Relaxed structures: Cmcm HfGe2(010) on R3m MoS2(0001)

3 cells of HfGe2(010) on 5 of MoS2(0001), with [101] along [10-10]; the film is strained by +3.7% and −0.4% in the plane and −1.3% along its normal. The learned potential PET-MAD placed the film on the substrate, for up to three pairs of terminations. DFT then relaxed up to 6 Å on each side of the interface, with the rest of the substrate held and the rest of the film rigid, and the same atoms of each slab alone.

The strained slab of Cmcm HfGe2(010) alone (24 Ge and 12 Hf atoms), relaxed in r2SCAN+rVV10:
36
Lattice="0 5.5037 0 -7.9439 -2.7519 0 0 0 25.6" pbc="T T F"
Ge -6.859 0.888 6.521
Ge -1.563 0.888 6.521
Ge -4.211 3.639 6.521
Hf -6.859 -1.863 6.693
Hf -4.211 0.889 6.693
Hf -1.563 3.64 6.693
Ge -5.543 -0.478 8.731
Ge -2.895 2.273 8.731
Ge -0.247 5.025 8.731
Hf -2.895 -0.478 9.489
Hf -5.543 2.273 9.489
Hf -0.247 2.273 9.489
Ge -6.868 -1.856 11.632
Ge -6.867 0.899 11.635
Ge -4.22 0.896 11.632
Ge -1.571 0.899 11.635
Ge -1.572 3.648 11.632
Ge -4.219 3.651 11.635
Hf -5.547 -0.477 13.772
Hf -2.899 2.275 13.772
Hf -0.251 5.027 13.772
Ge -2.899 -0.479 14.438
Ge -5.547 2.273 14.438
Ge -0.251 2.273 14.438
Ge -6.87 -1.853 16.334
Ge -4.222 0.899 16.334
Ge -1.574 3.651 16.334
Hf -6.867 0.899 16.654
Hf -1.571 0.899 16.654
Hf -4.219 3.651 16.654
Ge -5.542 -0.467 18.923
Ge -2.892 -0.477 18.935
Ge -5.54 2.275 18.935
Ge -2.894 2.285 18.923
Ge -0.244 2.274 18.935
Ge -0.246 5.037 18.923

The interface (24 Ge, 12 Hf, 20 Mo and 40 S atoms), relaxed in r2SCAN+rVV10:
96
Lattice="0 5.5037 0 -7.9439 -2.7519 0 0 0 50.4" pbc="T T F"
S -6.357 -1.825 6.693
S -4.768 0.927 6.693
S -1.591 0.926 6.693
S -3.18 3.678 6.693
S -0.002 3.678 6.693
Mo -6.358 0.008 8.248
Mo -3.18 0.008 8.248
Mo -0.003 0.009 8.248
Mo -4.769 2.76 8.248
Mo -1.591 2.76 8.248
S -6.357 -1.824 9.801
S -4.768 0.927 9.801
S -1.591 0.928 9.801
S -3.179 3.679 9.801
S -0.002 3.679 9.801
S -6.355 0 12.836
S -3.178 0 12.836
S 0 0 12.836
S -4.766 2.752 12.836
S -1.589 2.752 12.836
Mo -4.766 -0.917 14.391
Mo -6.355 1.835 14.391
Mo -3.178 1.835 14.391
Mo 0 1.835 14.391
Mo -1.589 4.586 14.391
S -6.355 0 15.946
S -3.178 0 15.946
S 0 0 15.946
S -4.766 2.752 15.946
S -1.589 2.752 15.946
S -4.766 -0.917 19.039
S -6.355 1.835 19.039
S -3.178 1.835 19.039
S 0 1.835 19.039
S -1.589 4.586 19.039
Mo -6.355 -1.835 20.593
Mo -4.766 0.917 20.593
Mo -1.589 0.917 20.593
Mo -3.178 3.669 20.593
Mo 0 3.669 20.593
S -4.766 -0.917 22.148
S -6.355 1.835 22.148
S -3.178 1.835 22.148
S 0 1.835 22.148
S -1.589 4.586 22.148
S -6.398 -1.855 25.204
S -4.807 0.9 25.198
S -1.628 0.9 25.206
S -3.218 3.652 25.203
S -0.045 3.654 25.203
Mo -6.401 -0.017 26.75
Mo -3.221 -0.017 26.754
Mo -4.808 2.735 26.754
Mo -1.632 2.735 26.759
Mo -0.042 5.486 26.762
S -6.392 -1.85 28.321
S -4.816 0.898 28.3
S -1.634 0.896 28.318
S -0.042 3.649 28.309
S -3.225 3.652 28.316
Ge -3.736 -0.375 31.385
Ge -3.723 2.134 31.404
Ge -6.635 -0.336 31.51
Ge -6.65 2.165 31.45
Ge -1.203 2.291 31.611
Ge -1.212 4.992 31.684
Hf -5.194 3.645 33.453
Hf -2.513 0.898 33.809
Hf -7.863 0.889 33.856
Ge -7.807 -1.859 34.19
Ge -5.186 0.897 34.162
Ge -2.582 3.645 34.177
Ge -3.869 -0.481 36.066
Ge -6.517 2.271 36.066
Ge -1.221 2.271 36.066
Hf -6.516 -0.481 36.734
Hf -3.868 2.271 36.734
Hf -1.22 5.023 36.734
Ge -7.84 -1.859 38.874
Ge -7.841 0.89 38.871
Ge -5.192 0.893 38.874
Ge -2.545 0.89 38.871
Ge -5.193 3.642 38.871
Ge -2.544 3.645 38.874
Hf -3.872 -0.483 40.99
Hf -6.52 2.268 40.99
Hf -1.225 2.268 40.99
Ge -6.52 -0.482 41.677
Ge -3.872 2.27 41.677
Ge -1.224 5.021 41.677
Hf -7.839 -1.863 43.648
Hf -5.191 0.889 43.648
Hf -2.543 3.641 43.648
Ge -7.838 0.888 43.832
Ge -2.543 0.888 43.832
Ge -5.191 3.64 43.832

The strained slab of Cmcm HfGe2(010) alone (24 Ge and 12 Hf atoms), relaxed in r2SCAN+rVV10:
36
Lattice="0 5.5037 0 -7.9439 -2.7519 0 0 0 25.6" pbc="T T F"
Ge -3.937 -0.495 6.54
Ge -6.589 2.253 6.548
Ge -1.287 2.259 6.551
Ge -6.588 -0.489 6.69
Ge -3.938 2.257 6.683
Ge -1.289 5.007 6.694
Hf -7.91 0.881 8.892
Hf -2.613 0.88 8.886
Hf -5.262 3.633 8.884
Ge -7.909 -1.871 9.257
Ge -5.261 0.881 9.255
Ge -2.614 3.632 9.256
Ge -3.938 -0.495 11.18
Ge -6.586 2.257 11.18
Ge -1.29 2.257 11.18
Hf -6.585 -0.494 11.848
Hf -3.938 2.257 11.848
Hf -1.29 5.009 11.848
Ge -7.909 -1.873 13.988
Ge -7.91 0.876 13.985
Ge -5.261 0.879 13.988
Ge -2.614 0.876 13.985
Ge -5.262 3.628 13.985
Ge -2.613 3.631 13.988
Hf -3.942 -0.497 16.105
Hf -6.59 2.254 16.105
Hf -1.294 2.254 16.105
Ge -6.589 -0.496 16.791
Ge -3.941 2.256 16.791
Ge -1.293 5.007 16.791
Hf -7.908 -1.877 18.762
Hf -5.26 0.875 18.762
Hf -2.613 3.627 18.762
Ge -7.908 0.874 18.946
Ge -2.612 0.874 18.946
Ge -5.26 3.626 18.946
